Relaxed crystal structures

CsYbCl3 (Pm-3m), relaxed in r2SCAN+rVV10:
{"group": "Pm-3m", "cell": {"a": 5.362}, "sites": [["Cs", "1a", 0, 0, 0], ["Yb", "1b", 0.5, 0.5, 0.5], ["Cl", "3c", 0, 0.5, 0.5]]}

TlCdCl3 (Pnma), relaxed in r2SCAN+rVV10:
{"group": "Pnma", "cell": {"a": 8.857, "b": 3.942, "c": 14.735}, "sites": [["Tl", "4c", 0.4299, 0.25, 0.824], ["Cd", "4c", 0.1677, 0.25, 0.0569], ["Cl", "4c", 0.2904, 0.25, 0.2125], ["Cl", "4c", 0.1659, 0.25, 0.4952], ["Cl", "4c", 0.0249, 0.25, 0.897]]}

CsPbCl3 (Pnma), relaxed in r2SCAN+rVV10:
{"group": "Pnma", "cell": {"a": 8.013, "b": 11.23, "c": 7.682}, "sites": [["Cs", "4c", 0.0592, 0.25, 0.9824], ["Pb", "4b", 0, 0, 0.5], ["Cl", "4c", 0.4926, 0.25, 0.0655], ["Cl", "8d", 0.2989, 0.0343, 0.6971]]}

CsBaCl3 (Pnma), relaxed in r2SCAN+rVV10:
{"group": "Pnma", "cell": {"a": 8.449, "b": 11.488, "c": 7.984}, "sites": [["Cs", "4c", 0.0696, 0.25, 0.9755], ["Ba", "4b", 0, 0, 0.5], ["Cl", "4c", 0.4605, 0.25, 0.1105], ["Cl", "8d", 0.2996, 0.0568, 0.6948]]}

CsBaCl3 (Pnma), relaxed in r2SCAN+rVV10:
{"group": "Pnma", "cell": {"a": 8.143, "b": 4.796, "c": 18.011}, "sites": [["Cs", "4c", 0.1408, 0.25, 0.1995], ["Ba", "4c", 0.7629, 0.25, 0.5442], ["Cl", "4c", 0.0137, 0.25, 0.4092], ["Cl", "4c", 0.3689, 0.25, 0.5483], ["Cl", "4c", 0.1626, 0.25, 0.7958]]}

CsBaCl3 (Cmcm), relaxed in r2SCAN+rVV10:
{"group": "Cmcm", "cell": {"a": 4.578, "b": 14.021, "c": 11.408}, "sites": [["Cs", "4c", 0, 0.25, 0.25], ["Ba", "4a", 0, 0, 0], ["Cl", "4c", 0, 0.9328, 0.25], ["Cl", "8f", 0, 0.6399, 0.4495]]}

CsBaCl3 (Pnma), relaxed in r2SCAN+rVV10:
{"group": "Pnma", "cell": {"a": 12.045, "b": 4.776, "c": 11.939}, "sites": [["Cs", "4c", 0.3021, 0.25, 0.505], ["Ba", "4c", 0.9925, 0.25, 0.3094], ["Cl", "4c", 0.0448, 0.25, 0.8506], ["Cl", "4c", 0.9041, 0.25, 0.5577], ["Cl", "4c", 0.2334, 0.25, 0.2136]]}

CsRaCl3 (Pnma), relaxed in r2SCAN+rVV10:
{"group": "Pnma", "cell": {"a": 8.282, "b": 4.91, "c": 17.955}, "sites": [["Cs", "4c", 0.141, 0.25, 0.2007], ["Ra", "4c", 0.763, 0.25, 0.5467], ["Cl", "4c", 0.0124, 0.25, 0.4057], ["Cl", "4c", 0.3681, 0.25, 0.5495], ["Cl", "4c", 0.1538, 0.25, 0.7892]]}

TlSrCl3 (Pnma), relaxed in r2SCAN+rVV10:
{"group": "Pnma", "cell": {"a": 7.989, "b": 10.752, "c": 7.254}, "sites": [["Tl", "4c", 0.0833, 0.25, 0.9689], ["Sr", "4b", 0, 0, 0.5], ["Cl", "4c", 0.4602, 0.25, 0.1283], ["Cl", "8d", 0.3136, 0.0585, 0.6732]]}
